Relaxed structures from a DFT study of the intrinsic stacking fault on (111) in a random fcc Al0.833Ag0.167 alloy

They can include metastable forms and reference structures, such as a clean host or a free molecule. Learned potentials proposed many of the starting structures, and made any amorphous part.

The alloy (Ag12Al60), relaxed in r2SCAN:
72
Lattice="8.5283 -4.9238 0 0 9.8476 0 -1.4214 0.8206 13.9645" pbc="T T T"
Al 1.434 -0.81 1.196
Al 4.262 -0.838 1.161
Al 7.114 -0.827 1.173
Al -0.022 1.638 1.158
Ag 5.727 1.632 1.225
Ag 2.809 1.663 1.163
Al 1.395 4.124 1.176
Al 4.251 4.113 1.18
Al 7.127 4.132 1.215
Al 2.841 6.542 1.165
Al 0.013 6.589 1.172
Al 5.692 6.56 1.152
Al 7.127 -2.478 3.49
Al -0.001 0.007 3.511
Al 5.714 -0.02 3.518
Al 1.424 2.465 3.506
Al 4.267 2.478 3.475
Al 7.125 2.47 3.505
Al -0.002 4.918 3.494
Al 2.817 4.923 3.502
Al 5.673 4.938 3.483
Al 1.423 7.384 3.483
Ag 2.86 0.025 3.565
Ag 4.28 7.368 3.551
Al 5.707 -1.656 5.828
Al 1.407 0.835 5.84
Al 4.283 0.84 5.809
Al 7.106 0.818 5.81
Al -0.014 3.279 5.825
Al 2.829 3.282 5.821
Ag 5.636 3.292 5.814
Al 1.42 5.74 5.814
Al 4.243 5.736 5.838
Al 7.109 5.738 5.811
Ag 0 8.186 5.798
Al 2.833 8.202 5.842
Al 5.701 -3.286 8.124
Ag 4.309 -0.803 8.057
Al 7.119 -0.795 8.15
Al 2.827 1.612 8.136
Al 1.444 4.107 8.149
Al 0.016 6.563 8.148
Al 2.87 6.554 8.131
Al 5.69 1.639 8.152
Al -0.022 1.662 8.154
Al 4.258 4.077 8.165
Al 7.106 4.101 8.15
Ag 1.386 9.023 8.152
Al 0 0.013 10.449
Al 7.085 2.442 10.445
Al 5.696 4.924 10.445
Al 7.125 -2.484 10.463
Ag 2.855 0.047 10.516
Al 5.677 -0.013 10.465
Al 1.424 2.475 10.484
Al 4.261 2.471 10.457
Al -0.008 4.939 10.457
Al 2.835 4.937 10.463
Ag 4.282 7.344 10.459
Al 1.424 7.389 10.458
Ag -0.003 8.188 12.743
Al 5.711 -1.641 12.805
Al 1.399 0.826 12.804
Al 4.256 0.812 12.816
Al 7.094 0.795 12.793
Al -0.015 3.281 12.769
Al 2.838 3.306 12.806
Ag 5.639 3.291 12.752
Al 1.424 5.733 12.794
Al 7.115 5.728 12.788
Al 4.269 5.756 12.81
Al 2.855 8.198 12.82

The alloy (Ag12Al60), relaxed in r2SCAN:
72
Lattice="8.5283 -4.9238 0 0 9.8476 0 0 -1.6413 14.0004" pbc="T T T"
Al 7.11 -4.069 1.134
Al 2.807 -1.661 1.13
Al 5.688 -1.647 1.078
Ag 4.209 0.82 1.116
Al 0.016 3.269 1.132
Al 2.838 3.293 1.114
Al 8.521 3.295 1.145
Al 4.275 5.771 1.147
Al 1.4 0.819 1.159
Ag 7.107 0.804 1.157
Al 5.673 3.317 1.154
Al 1.446 5.72 1.156
Al 7.12 -2.474 3.488
Ag 4.274 -2.434 3.54
Al 0.001 0.001 3.493
Al 2.817 -0.011 3.522
Al 5.687 -0.011 3.476
Al 4.223 2.419 3.497
Al 1.408 2.45 3.485
Al 7.103 2.462 3.482
Al 0.024 4.914 3.475
Al 2.836 4.894 3.467
Ag 5.663 4.865 3.544
Al 1.403 7.415 3.474
Al 7.119 -4.109 5.811
Al 2.826 -1.642 5.847
Al 5.698 -1.642 5.829
Al 1.409 0.816 5.829
Al 4.263 0.798 5.822
Ag 7.09 0.797 5.834
Al 0.01 3.273 5.814
Al 2.85 3.26 5.825
Al 5.676 3.256 5.84
Ag 1.447 5.741 5.803
Al 4.252 5.734 5.84
Al 0.001 8.207 5.809
Ag 5.733 -3.277 8.097
Al 4.255 -0.854 8.148
Al 0.015 1.669 8.146
Al 1.441 4.107 8.149
Al 4.293 4.084 8.14
Al 7.116 4.101 8.124
Al 1.396 -0.797 8.152
Al 7.126 -0.829 8.166
Al 2.87 1.636 8.151
Al 5.69 1.608 8.166
Al 0.003 6.578 8.166
Ag 2.808 6.573 8.202
Al 8.514 -0.017 10.45
Al 7.109 -2.479 10.479
Ag 4.297 -2.386 10.541
Al 0.029 -0.018 10.476
Al 2.856 0.021 10.484
Al 5.693 0.027 10.461
Al 1.412 2.476 10.471
Al 4.248 2.485 10.472
Al 7.119 2.471 10.457
Al 2.852 4.932 10.456
Ag 5.706 4.874 10.476
Al 1.426 7.406 10.471
Al 7.129 -4.114 12.795
Al 2.84 -1.629 12.809
Al 5.692 -1.623 12.814
Al 8.511 -1.646 12.806
Al 1.415 0.822 12.804
Al 4.245 0.874 12.789
Ag 7.063 0.861 12.769
Al 2.834 3.293 12.811
Al 5.675 3.312 12.828
Ag 1.433 5.732 12.752
Al 4.271 5.752 12.803
Al 0.03 8.203 12.81

The alloy (Ag12Al60), relaxed in r2SCAN:
72
Lattice="8.5283 -4.9238 0 0 9.8476 0 1.4214 0.8206 13.9884" pbc="T T T"
Al 5.67 -1.652 1.142
Al 8.525 -1.635 1.145
Al 1.387 0.821 1.141
Ag 4.192 0.828 1.1
Ag 7.09 0.792 1.134
Al 2.831 3.304 1.141
Al 5.673 3.279 1.149
Al 8.525 3.276 1.136
Al 1.43 5.732 1.133
Al 4.271 5.725 1.14
Al 7.116 5.756 1.124
Al 2.816 8.192 1.133
Al 8.504 1.619 3.434
Al 8.568 -3.298 3.461
Ag 4.272 -0.798 3.472
Al 7.141 -0.829 3.51
Al 2.83 1.654 3.479
Al 5.666 1.679 3.467
Al 1.43 4.108 3.481
Al 4.254 4.109 3.487
Al 7.114 4.099 3.46
Ag 5.702 6.538 3.483
Al 2.811 6.552 3.45
Al 1.402 8.992 3.462
Al 5.692 -1.628 5.825
Al 8.555 -1.647 5.806
Al 1.395 0.841 5.809
Al 7.137 0.835 5.785
Al 4.267 0.852 5.809
Al 2.83 3.275 5.818
Al 5.674 3.255 5.836
Al 4.256 5.693 5.842
Al 1.433 5.757 5.807
Al 7.089 5.751 5.831
Ag 2.841 8.194 5.809
Ag 8.492 3.309 5.855
Al 8.54 -3.283 8.144
Ag 7.165 -0.811 8.112
Al 2.83 1.662 8.149
Al 1.443 4.135 8.142
Al 5.702 6.539 8.136
Ag 4.243 -0.809 8.167
Al 5.694 1.611 8.164
Al 8.542 1.642 8.167
Al 4.284 4.09 8.167
Al 7.102 4.08 8.181
Al 2.856 6.566 8.162
Al 1.426 9.04 8.167
Al 8.538 4.927 10.45
Ag 7.124 -2.522 10.517
Al 2.854 0.019 10.466
Al 8.534 -0.013 10.476
Al 1.447 2.44 10.477
Al 4.273 2.465 10.484
Al 7.117 2.474 10.471
Al 2.828 4.931 10.468
Al 5.66 4.935 10.468
Al 1.417 7.374 10.457
Al 4.273 7.392 10.456
Ag 5.718 0.049 10.566
Ag 8.499 3.332 12.749
Al 8.542 -1.651 12.812
Al 5.708 -1.649 12.83
Al 1.452 0.813 12.807
Al 4.265 0.827 12.81
Al 7.116 0.834 12.817
Al 2.82 3.289 12.804
Al 5.664 3.323 12.789
Al 1.398 5.743 12.787
Al 4.249 5.739 12.808
Al 7.101 5.744 12.832
Ag 2.883 8.194 12.763

The alloy (Ag12Al60), relaxed in r2SCAN:
72
Lattice="8.5283 -4.9238 0 0 9.8476 0 -1.4214 0.8206 13.9714" pbc="T T T"
Al 7.112 -4.091 1.125
Al 5.665 -1.642 1.128
Ag 4.199 0.82 1.09
Al 4.284 5.725 1.142
Al 1.385 0.819 1.157
Ag 7.127 0.777 1.172
Al 0.009 3.289 1.154
Al 2.847 3.297 1.158
Al 5.684 3.266 1.163
Al 1.454 5.738 1.162
Al -0.005 8.206 1.167
Al 2.825 8.201 1.164
Al 5.65 1.621 3.428
Ag 5.71 6.535 3.448
Ag 4.224 -0.837 3.492
Al 7.117 -0.849 3.489
Al 0.011 1.624 3.47
Al 2.834 1.629 3.479
Al 1.425 4.085 3.477
Al 4.25 4.102 3.473
Al 7.087 4.095 3.452
Al -0.017 6.544 3.463
Al 2.822 6.546 3.464
Al 1.378 9.01 3.47
Ag 7.027 2.435 5.733
Al 7.142 -2.482 5.819
Al 2.8 0.012 5.803
Al 5.667 -0.003 5.767
Al 1.405 2.464 5.794
Al 4.233 2.47 5.794
Al -0.032 4.898 5.803
Al 2.831 4.891 5.801
Al 5.681 4.908 5.82
Ag 1.418 7.334 5.8
Al 4.292 7.336 5.801
Al -0.011 9.821 5.788
Al 5.693 -3.287 8.128
Ag 4.332 -0.792 8.065
Al -0.026 1.676 8.143
Al 2.854 1.657 8.143
Al 2.853 6.545 8.146
Ag 1.38 -0.788 8.16
Al 7.147 -0.782 8.151
Al 5.738 1.676 8.164
Al 1.435 4.093 8.158
Al 4.256 4.08 8.158
Al 7.093 4.126 8.201
Al 0.011 6.583 8.163
Al 7.134 -2.465 10.479
Al 0.011 0.029 10.481
Al 5.707 0.003 10.471
Ag 2.887 0.07 10.517
Al 1.43 2.483 10.48
Al 4.289 2.491 10.482
Al 7.123 2.464 10.488
Al 0.001 4.941 10.475
Al 2.827 4.935 10.468
Al 5.699 4.937 10.467
Al 1.432 7.403 10.465
Ag 4.297 7.36 10.493
Al 7.13 -4.101 12.8
Al 2.868 -1.639 12.814
Al 5.699 -1.641 12.808
Al 1.428 0.832 12.8
Al 4.287 0.836 12.808
Al 7.104 0.826 12.795
Al -0.019 3.292 12.798
Al 2.829 3.318 12.781
Ag 5.665 3.327 12.79
Al 1.419 5.748 12.798
Al 4.254 5.75 12.818
Ag 0.054 8.22 12.815

The alloy (Ag12Al60), relaxed in r2SCAN:
72
Lattice="8.5283 -4.9238 0 0 9.8476 0 0 -1.6413 13.97" pbc="T T T"
Al 7.103 -4.091 1.133
Al 5.665 -1.639 1.138
Al 1.382 0.835 1.146
Ag 4.199 0.837 1.098
Al 4.285 5.712 1.147
Al 2.84 -1.629 1.177
Ag 7.133 0.782 1.204
Al 0.007 3.303 1.155
Al 2.847 3.3 1.153
Al 5.691 3.268 1.179
Al 1.461 5.746 1.174
Al -0.001 8.222 1.184
Al 5.665 1.648 3.443
Ag 5.695 -3.293 3.472
Al 1.401 -0.821 3.467
Ag 4.256 -0.796 3.495
Al 7.113 -0.84 3.505
Al 0.017 1.629 3.467
Al 2.846 1.643 3.479
Al 8.519 1.631 3.455
Al 1.416 4.093 3.485
Al 4.239 4.118 3.481
Al 7.086 4.119 3.466
Al 2.837 6.562 3.455
Ag 7.048 2.459 5.733
Ag 1.417 7.344 5.743
Al 8.527 -4.939 5.783
Al 4.259 -2.458 5.827
Al 7.115 -2.483 5.805
Al 2.823 0.01 5.805
Al 5.677 0.019 5.79
Al 8.505 -0.012 5.792
Al 1.4 2.448 5.798
Al 4.238 2.474 5.79
Al 2.822 4.914 5.8
Al 5.662 4.937 5.809
Al 7.148 -4.135 8.11
Ag 2.793 -1.645 8.13
Ag 5.725 -1.624 8.095
Al 1.413 0.833 8.138
Al 4.246 0.836 8.119
Al 7.096 0.816 8.143
Al 0.012 3.283 8.123
Al 2.844 3.289 8.111
Al 5.676 3.291 8.116
Al 8.514 3.27 8.105
Al 1.392 5.703 8.139
Al 4.278 5.744 8.136
Al 4.255 2.422 10.448
Al 7.12 2.447 10.429
Al 1.401 7.408 10.447
Ag 4.274 -2.455 10.513
Al 7.14 -2.464 10.471
Al 0.007 0.003 10.49
Al 2.841 0.005 10.477
Al 5.722 0.003 10.487
Al 1.425 2.461 10.457
Al 0.05 4.931 10.488
Al 2.842 4.891 10.455
Ag 5.7 4.868 10.515
Al 7.125 -4.096 12.817
Al 2.849 -1.617 12.782
Al 5.712 -1.621 12.795
Al 1.402 0.85 12.798
Al 4.268 0.853 12.784
Ag 7.122 0.86 12.824
Al 0.003 3.3 12.798
Al 2.852 3.273 12.791
Al 5.696 3.267 12.815
Al 4.293 5.735 12.817
Al 0.029 8.213 12.789
Ag 1.5 5.765 12.854

The alloy (Ag12Al60), relaxed in r2SCAN:
72
Lattice="8.5283 -4.9238 0 0 9.8476 0 1.4214 0.8206 13.9839" pbc="T T T"
Al 8.535 -1.63 1.138
Al 1.39 0.829 1.139
Ag 4.242 0.822 1.138
Al 4.273 5.727 1.138
Al 7.1 5.769 1.148
Al 5.676 -1.634 1.16
Ag 7.152 0.811 1.187
Al 2.838 3.279 1.16
Al 5.672 3.276 1.173
Al 8.523 3.308 1.164
Al 1.452 5.741 1.163
Al 2.836 8.222 1.164
Al 2.84 6.563 3.439
Al 8.541 -3.301 3.462
Al 7.127 -0.839 3.496
Al 2.841 1.628 3.48
Al 5.678 1.644 3.462
Al 8.526 1.641 3.461
Al 1.42 4.088 3.484
Al 4.234 4.103 3.479
Al 7.088 4.109 3.459
Ag 5.686 6.54 3.507
Al 1.402 9.029 3.462
Ag 4.267 -0.804 3.552
Ag 1.426 7.347 5.741
Al 7.127 -2.48 5.795
Al 2.818 0.001 5.816
Al 5.689 0.014 5.792
Al 8.521 -0.009 5.79
Al 1.408 2.447 5.803
Al 4.24 2.457 5.801
Ag 7.055 2.467 5.767
Al 2.835 4.908 5.795
Al 5.667 4.917 5.811
Al 8.533 4.905 5.786
Al 4.253 7.375 5.82
Ag 5.73 -1.635 8.064
Al 8.546 -1.631 8.126
Al 1.404 0.831 8.131
Al 4.242 0.799 8.118
Al 7.119 0.821 8.118
Al 2.854 3.283 8.116
Al 5.672 3.252 8.126
Al 8.53 3.271 8.12
Al 1.425 5.724 8.12
Al 4.289 5.724 8.119
Al 7.138 5.73 8.094
Ag 2.802 8.183 8.137
Al 8.499 1.616 10.437
Al 2.845 1.679 10.447
Al 5.688 1.684 10.447
Al 1.405 4.115 10.448
Al 4.256 4.111 10.446
Al 7.138 4.096 10.419
Al 8.581 -3.299 10.453
Al 7.117 -0.825 10.456
Ag 4.295 -0.749 10.48
Ag 5.721 6.51 10.454
Al 2.825 6.55 10.457
Al 1.437 9.015 10.465
Al 5.714 -1.63 12.819
Al 8.529 -1.642 12.805
Al 7.14 0.822 12.796
Al 1.419 0.854 12.804
Al 4.291 0.853 12.8
Al 2.82 3.296 12.794
Al 5.661 3.298 12.772
Ag 8.499 3.352 12.813
Al 4.248 5.724 12.823
Al 1.419 5.753 12.792
Al 7.095 5.773 12.822
Ag 2.883 8.223 12.833
